Relaxed structures from a DFT study of Mo(CO)6 adsorbed on bare α-quartz SiO2(0001), closed by siloxane bridges

They can include metastable forms and reference structures, such as a clean host or a free molecule. Learned potentials proposed many of the starting structures, and made any amorphous part.

A slab (C6H14MoO83Si35), relaxed in r2SCAN+rVV10 with the first 56 atoms held:
139
Lattice="12.8783 0 0 -6.4392 11.153 0 0 0 29" pbc="T T F"
O 4.898 0.035 5
H 0.004 0.703 5.009
O 0.299 1.628 5
H 8.283 2.296 5.009
O 8.578 3.221 5
H 3.683 3.89 5.009
O 3.978 4.815 5
H -0.916 5.483 5.009
O -0.621 6.408 5
H 7.363 7.076 5.009
O 7.658 8.001 5
H 2.764 8.669 5.009
O 3.058 9.595 5
H -1.836 10.263 5.009
H 6.634 0.006 5.192
H 2.035 1.599 5.192
H 10.314 3.192 5.192
H 5.714 4.786 5.192
H 1.115 6.379 5.192
H -3.485 7.972 5.192
H 4.794 9.565 5.192
O 7.541 0.274 5.441
O 2.942 1.867 5.441
O -1.658 3.46 5.441
O 6.621 5.053 5.441
O 2.022 6.647 5.441
O -2.578 8.24 5.441
O 5.701 9.833 5.441
Si 4.106 0.968 6.098
Si -0.493 2.562 6.098
Si 7.786 4.155 6.098
Si 3.187 5.748 6.098
Si -1.413 7.341 6.098
Si 6.866 8.935 6.098
Si 2.267 10.528 6.098
O 9.677 0.513 6.697
O 5.077 2.107 6.697
O 0.478 3.7 6.697
O 8.757 5.293 6.697
O 4.157 6.887 6.697
O -0.442 8.48 6.697
O -5.042 10.073 6.697
O -0.869 1.538 7.291
O 7.41 3.131 7.291
O 2.81 4.724 7.291
O -1.789 6.317 7.291
O 6.49 7.911 7.291
O 1.891 9.504 7.291
O -2.709 11.097 7.291
Si 10.744 0.739 7.89
Si 6.144 2.333 7.89
Si 1.545 3.926 7.89
Si -3.054 5.519 7.89
Si 5.224 7.113 7.89
Si 0.625 8.706 7.89
Si -3.974 10.299 7.89
O 6.548 0.881 8.455
O 1.943 2.473 8.456
O 10.224 4.067 8.457
O 5.623 5.66 8.456
O 1.027 7.253 8.455
O -3.573 8.845 8.453
O 4.705 10.44 8.457
O 10.152 1.573 9.133
O 5.551 3.166 9.133
O 0.956 4.761 9.135
O -3.649 6.353 9.132
O 4.636 7.948 9.135
O 0.036 9.541 9.134
O -4.563 11.133 9.135
Si 1.862 1.481 9.719
Si 10.14 3.073 9.718
Si 5.541 4.667 9.717
Si 0.946 6.262 9.717
Si -3.661 7.854 9.714
Si 4.623 9.448 9.72
Si 0.025 11.043 9.717
O 5.15 0.002 10.664
O 7.707 0.243 10.69
O 0.55 1.586 10.669
O 3.106 1.839 10.688
O 8.83 3.179 10.67
O -1.492 3.427 10.686
O 4.229 4.775 10.667
O 6.786 5.016 10.686
O -0.367 6.373 10.666
O 2.187 6.618 10.69
O 7.907 7.969 10.664
O -2.415 8.201 10.684
O 3.31 9.552 10.669
O 5.866 9.805 10.69
Si 7.832 0.318 12.306
Si 0.511 1.435 12.295
Si 3.234 1.914 12.303
Si 8.787 3.026 12.296
Si -1.367 3.503 12.301
Si 4.192 4.62 12.293
Si 6.915 5.098 12.301
Si -0.41 6.216 12.289
Si 2.317 6.69 12.304
Si 7.867 7.809 12.289
Si -2.287 8.288 12.297
Si 3.268 9.401 12.294
Si 5.993 9.88 12.305
Si -1.331 10.998 12.289
O 8.864 1.474 12.709
O 4.269 3.068 12.705
O -0.341 4.665 12.703
O 7.948 6.256 12.691
O 3.345 7.849 12.71
O -1.255 9.444 12.692
O -5.854 11.036 12.71
O 3.76 0.496 12.852
O 6.378 0.601 12.934
O -0.836 2.091 12.857
O 1.78 2.194 12.933
O 7.442 3.683 12.857
O 10.06 3.783 12.935
O 2.845 5.275 12.855
O 5.462 5.38 12.931
O -1.75 6.878 12.858
O 0.863 6.964 12.94
O 6.522 8.463 12.855
O -3.739 8.565 12.932
O 1.92 10.054 12.854
O 4.539 10.159 12.935
O -3.344 5.818 15.34
O 0.141 8.904 15.338
O 1.126 4.351 15.381
C -2.381 6.007 15.921
C -0.165 7.975 15.926
C 0.456 5.078 15.951
Mo -0.708 6.353 17.072
C -1.834 7.603 18.247
C -1.243 4.766 18.257
C 0.911 6.705 18.28
O -1.54 3.883 18.917
O -2.457 8.298 18.904
O 1.809 6.903 18.957

A slab (C6H14MoO83Si35), relaxed in r2SCAN+rVV10 with the first 56 atoms held:
139
Lattice="12.8783 0 0 -6.4392 11.153 0 0 0 29" pbc="T T F"
O 4.898 0.035 5
H 0.004 0.703 5.009
O 0.299 1.628 5
H 8.283 2.296 5.009
O 8.578 3.221 5
H 3.683 3.89 5.009
O 3.978 4.815 5
H -0.916 5.483 5.009
O -0.621 6.408 5
H 7.363 7.076 5.009
O 7.658 8.001 5
H 2.764 8.669 5.009
O 3.058 9.595 5
H -1.836 10.263 5.009
H 6.634 0.006 5.192
H 2.035 1.599 5.192
H 10.314 3.192 5.192
H 5.714 4.786 5.192
H 1.115 6.379 5.192
H -3.485 7.972 5.192
H 4.794 9.565 5.192
O 7.541 0.274 5.441
O 2.942 1.867 5.441
O -1.658 3.46 5.441
O 6.621 5.053 5.441
O 2.022 6.647 5.441
O -2.578 8.24 5.441
O 5.701 9.833 5.441
Si 4.106 0.968 6.098
Si -0.493 2.562 6.098
Si 7.786 4.155 6.098
Si 3.187 5.748 6.098
Si -1.413 7.341 6.098
Si 6.866 8.935 6.098
Si 2.267 10.528 6.098
O 9.677 0.513 6.697
O 5.077 2.107 6.697
O 0.478 3.7 6.697
O 8.757 5.293 6.697
O 4.157 6.887 6.697
O -0.442 8.48 6.697
O -5.042 10.073 6.697
O -0.869 1.538 7.291
O 7.41 3.131 7.291
O 2.81 4.724 7.291
O -1.789 6.317 7.291
O 6.49 7.911 7.291
O 1.891 9.504 7.291
O -2.709 11.097 7.291
Si 10.744 0.739 7.89
Si 6.144 2.333 7.89
Si 1.545 3.926 7.89
Si -3.054 5.519 7.89
Si 5.224 7.113 7.89
Si 0.625 8.706 7.89
Si -3.974 10.299 7.89
O 6.546 0.882 8.459
O 1.945 2.474 8.458
O 10.224 4.068 8.461
O 5.623 5.661 8.457
O 1.022 7.254 8.46
O -3.571 8.848 8.458
O 4.704 10.44 8.459
O 10.156 1.576 9.134
O 5.55 3.167 9.132
O 0.955 4.762 9.134
O -3.647 6.355 9.132
O 4.633 7.947 9.133
O 0.036 9.542 9.134
O -4.565 11.134 9.134
Si 1.861 1.482 9.719
Si 10.143 3.075 9.722
Si 5.54 4.667 9.718
Si 0.943 6.261 9.721
Si -3.657 7.854 9.717
Si 4.621 9.447 9.72
Si 0.025 11.042 9.719
O 7.705 0.244 10.693
O 0.549 1.589 10.668
O 3.105 1.835 10.691
O 8.831 3.177 10.673
O -1.493 3.432 10.693
O 4.228 4.773 10.669
O 6.785 5.017 10.687
O -0.369 6.363 10.673
O 2.187 6.616 10.691
O 7.909 7.968 10.666
O -2.413 8.202 10.691
O 3.309 9.553 10.67
O 5.865 9.798 10.69
O -1.289 11.146 10.668
Si 7.832 0.317 12.309
Si 0.508 1.434 12.294
Si 3.231 1.913 12.306
Si 8.787 3.025 12.299
Si -1.368 3.504 12.309
Si 4.188 4.62 12.294
Si 6.912 5.095 12.302
Si -0.407 6.211 12.298
Si 2.316 6.692 12.306
Si 7.865 7.806 12.289
Si -2.286 8.282 12.304
Si 3.268 9.4 12.296
Si 5.993 9.879 12.305
Si -1.332 10.996 12.292
O 8.862 1.474 12.714
O 4.264 3.068 12.709
O -0.338 4.661 12.717
O 7.943 6.254 12.695
O 3.348 7.848 12.709
O -1.264 9.445 12.711
O -5.853 11.035 12.701
O 3.762 0.498 12.856
O 6.378 0.595 12.939
O -0.84 2.087 12.857
O 1.777 2.194 12.935
O 7.439 3.681 12.857
O 10.057 3.784 12.938
O 2.842 5.275 12.857
O 5.459 5.378 12.933
O -1.749 6.874 12.866
O 0.863 6.969 12.938
O 6.524 8.464 12.86
O -3.74 8.554 12.939
O 1.921 10.053 12.856
O 4.54 10.158 12.936
O -4.198 10.586 15.318
O 9.398 5.962 15.365
O 0.2 8.861 15.381
C -3.121 6.886 15.931
C -0.785 8.73 15.943
C -3.571 9.826 15.894
Mo -2.505 8.498 17.053
C -4.175 8.268 18.22
C -1.914 10.069 18.232
C -1.498 7.207 18.287
O 7.776 8.138 18.873
O -1.59 10.941 18.893
O -0.947 6.491 18.985

A slab (C6H14MoO83Si35), relaxed in r2SCAN+rVV10 with the first 56 atoms held:
139
Lattice="12.8783 0 0 -6.4392 11.153 0 0 0 29" pbc="T T F"
O 4.898 0.035 5
H 0.004 0.703 5.009
O 0.299 1.628 5
H 8.283 2.296 5.009
O 8.578 3.221 5
H 3.683 3.89 5.009
O 3.978 4.815 5
H -0.916 5.483 5.009
O -0.621 6.408 5
H 7.363 7.076 5.009
O 7.658 8.001 5
H 2.764 8.669 5.009
O 3.058 9.595 5
H -1.836 10.263 5.009
H 6.634 0.006 5.192
H 2.035 1.599 5.192
H 10.314 3.192 5.192
H 5.714 4.786 5.192
H 1.115 6.379 5.192
H -3.485 7.972 5.192
H 4.794 9.565 5.192
O 7.541 0.274 5.441
O 2.942 1.867 5.441
O -1.658 3.46 5.441
O 6.621 5.053 5.441
O 2.022 6.647 5.441
O -2.578 8.24 5.441
O 5.701 9.833 5.441
Si 4.106 0.968 6.098
Si -0.493 2.562 6.098
Si 7.786 4.155 6.098
Si 3.187 5.748 6.098
Si -1.413 7.341 6.098
Si 6.866 8.935 6.098
Si 2.267 10.528 6.098
O 9.677 0.513 6.697
O 5.077 2.107 6.697
O 0.478 3.7 6.697
O 8.757 5.293 6.697
O 4.157 6.887 6.697
O -0.442 8.48 6.697
O -5.042 10.073 6.697
O -0.869 1.538 7.291
O 7.41 3.131 7.291
O 2.81 4.724 7.291
O -1.789 6.317 7.291
O 6.49 7.911 7.291
O 1.891 9.504 7.291
O -2.709 11.097 7.291
Si 10.744 0.739 7.89
Si 6.144 2.333 7.89
Si 1.545 3.926 7.89
Si -3.054 5.519 7.89
Si 5.224 7.113 7.89
Si 0.625 8.706 7.89
Si -3.974 10.299 7.89
O 6.543 0.88 8.456
O 1.943 2.474 8.46
O 10.231 4.066 8.451
O 5.62 5.66 8.457
O 1.029 7.255 8.455
O -3.573 8.846 8.455
O 4.706 10.441 8.459
O 10.149 1.573 9.132
O 5.553 3.167 9.134
O 0.953 4.762 9.133
O -3.643 6.353 9.135
O 4.636 7.949 9.135
O 0.031 9.54 9.133
O -4.564 11.134 9.134
Si 1.861 1.481 9.721
Si 10.141 3.075 9.712
Si 5.537 4.667 9.718
Si 0.942 6.263 9.717
Si -3.657 7.855 9.717
Si 4.623 9.448 9.72
Si 0.019 11.04 9.717
O 7.702 0.238 10.687
O 0.549 1.582 10.672
O 3.103 1.837 10.692
O 8.823 3.191 10.652
O -1.497 3.422 10.687
O 4.224 4.769 10.668
O 6.78 5.023 10.689
O -0.372 6.375 10.663
O 2.185 6.615 10.689
O 7.908 7.965 10.665
O -2.415 8.21 10.689
O 3.31 9.553 10.67
O 5.865 9.805 10.692
O -1.294 11.146 10.666
Si 7.831 0.318 12.302
Si 0.504 1.432 12.297
Si 3.229 1.912 12.307
Si 8.783 3.029 12.274
Si -1.369 3.505 12.302
Si 4.184 4.62 12.293
Si 6.908 5.099 12.304
Si -0.414 6.215 12.287
Si 2.31 6.691 12.305
Si 7.867 7.806 12.289
Si -2.288 8.286 12.304
Si 3.265 9.399 12.294
Si 5.99 9.876 12.308
Si -1.333 10.995 12.291
O 8.868 1.478 12.685
O 4.26 3.069 12.713
O -0.334 4.662 12.69
O 7.949 6.253 12.693
O 3.341 7.847 12.709
O -1.257 9.444 12.708
O -5.86 11.034 12.715
O 7.437 3.678 12.848
O 3.76 0.496 12.857
O 6.377 0.605 12.928
O -0.844 2.088 12.856
O 1.775 2.189 12.938
O 10.05 3.788 12.925
O 2.837 5.275 12.856
O 5.454 5.379 12.932
O -1.76 6.869 12.854
O 0.855 6.972 12.933
O 6.52 8.459 12.854
O -3.742 8.563 12.934
O 1.918 10.055 12.852
O 4.536 10.155 12.939
O 8.223 0.697 15.547
O 7.289 5.252 15.528
O -1.221 3.819 15.566
C 8.519 1.625 16.143
C 7.919 4.521 16.137
C 10.707 3.609 16.162
Mo 9.034 3.245 17.297
C 10.147 1.992 18.486
C 7.377 2.898 18.46
C 9.543 4.825 18.506
O 10.769 1.296 19.142
O 6.453 2.709 19.103
O -3.051 5.7 19.182

A slab (C6H14MoO83Si35), relaxed in r2SCAN+rVV10 with the first 56 atoms held:
139
Lattice="12.8783 0 0 -6.4392 11.153 0 0 0 29" pbc="T T F"
O 4.898 0.035 5
H 0.004 0.703 5.009
O 0.299 1.628 5
H 8.283 2.296 5.009
O 8.578 3.221 5
H 3.683 3.89 5.009
O 3.978 4.815 5
H -0.916 5.483 5.009
O -0.621 6.408 5
H 7.363 7.076 5.009
O 7.658 8.001 5
H 2.764 8.669 5.009
O 3.058 9.595 5
H -1.836 10.263 5.009
H 6.634 0.006 5.192
H 2.035 1.599 5.192
H 10.314 3.192 5.192
H 5.714 4.786 5.192
H 1.115 6.379 5.192
H -3.485 7.972 5.192
H 4.794 9.565 5.192
O 7.541 0.274 5.441
O 2.942 1.867 5.441
O -1.658 3.46 5.441
O 6.621 5.053 5.441
O 2.022 6.647 5.441
O -2.578 8.24 5.441
O 5.701 9.833 5.441
Si 4.106 0.968 6.098
Si -0.493 2.562 6.098
Si 7.786 4.155 6.098
Si 3.187 5.748 6.098
Si -1.413 7.341 6.098
Si 6.866 8.935 6.098
Si 2.267 10.528 6.098
O 9.677 0.513 6.697
O 5.077 2.107 6.697
O 0.478 3.7 6.697
O 8.757 5.293 6.697
O 4.157 6.887 6.697
O -0.442 8.48 6.697
O -5.042 10.073 6.697
O -0.869 1.538 7.291
O 7.41 3.131 7.291
O 2.81 4.724 7.291
O -1.789 6.317 7.291
O 6.49 7.911 7.291
O 1.891 9.504 7.291
O -2.709 11.097 7.291
Si 10.744 0.739 7.89
Si 6.144 2.333 7.89
Si 1.545 3.926 7.89
Si -3.054 5.519 7.89
Si 5.224 7.113 7.89
Si 0.625 8.706 7.89
Si -3.974 10.299 7.89
O 6.547 0.881 8.456
O 1.943 2.474 8.459
O 10.226 4.067 8.457
O 5.622 5.66 8.458
O 1.029 7.254 8.456
O -3.571 8.847 8.455
O 4.704 10.44 8.459
O 10.152 1.574 9.133
O 5.551 3.167 9.133
O 0.954 4.762 9.134
O -3.647 6.354 9.133
O 4.634 7.948 9.134
O 0.034 9.541 9.134
O -4.564 11.133 9.135
Si 1.861 1.481 9.721
Si 10.14 3.074 9.718
Si 5.538 4.667 9.719
Si 0.943 6.262 9.717
Si -3.658 7.854 9.716
Si 4.621 9.448 9.721
Si 0.023 11.042 9.718
O 5.149 -0.001 10.666
O 7.705 0.241 10.69
O 0.549 1.584 10.671
O 3.104 1.837 10.692
O 8.826 3.18 10.666
O -1.498 3.426 10.692
O 4.225 4.771 10.668
O 6.781 5.02 10.69
O -0.372 6.373 10.662
O 2.184 6.616 10.691
O 7.906 7.967 10.661
O -2.417 8.204 10.691
O 3.309 9.552 10.671
O 5.863 9.804 10.692
Si 7.831 0.319 12.305
Si 0.506 1.432 12.296
Si 3.231 1.911 12.307
Si 8.784 3.027 12.29
Si -1.369 3.502 12.307
Si 4.185 4.62 12.294
Si 6.909 5.098 12.306
Si -0.415 6.213 12.286
Si 2.309 6.69 12.307
Si 7.866 7.807 12.284
Si -2.288 8.284 12.306
Si 3.266 9.399 12.297
Si 5.99 9.877 12.307
Si -1.332 10.993 12.291
O 8.862 1.477 12.708
O 4.261 3.069 12.711
O -0.334 4.661 12.695
O 7.949 6.254 12.692
O 3.339 7.848 12.713
O -1.251 9.44 12.695
O -5.857 11.033 12.712
O 3.76 0.493 12.855
O 6.377 0.598 12.934
O -0.844 2.085 12.855
O 1.777 2.189 12.938
O 7.437 3.68 12.853
O 10.053 3.788 12.935
O 2.838 5.274 12.857
O 5.455 5.382 12.932
O -1.762 6.863 12.854
O 0.853 6.97 12.935
O 6.52 8.459 12.854
O -3.743 8.562 12.934
O 1.92 10.057 12.859
O 4.537 10.154 12.94
O 7.417 5.345 15.515
O -1.11 3.891 15.558
O -2.001 8.41 15.559
C 8.353 5.545 16.136
C -1.748 4.615 16.168
C -2.32 7.497 16.165
Mo -2.879 5.889 17.315
C 9.451 4.303 18.5
C -1.251 6.223 18.523
C -4.007 7.148 18.484
O 8.244 7.846 19.132
O 9.147 3.423 19.16
O -0.346 6.408 19.193
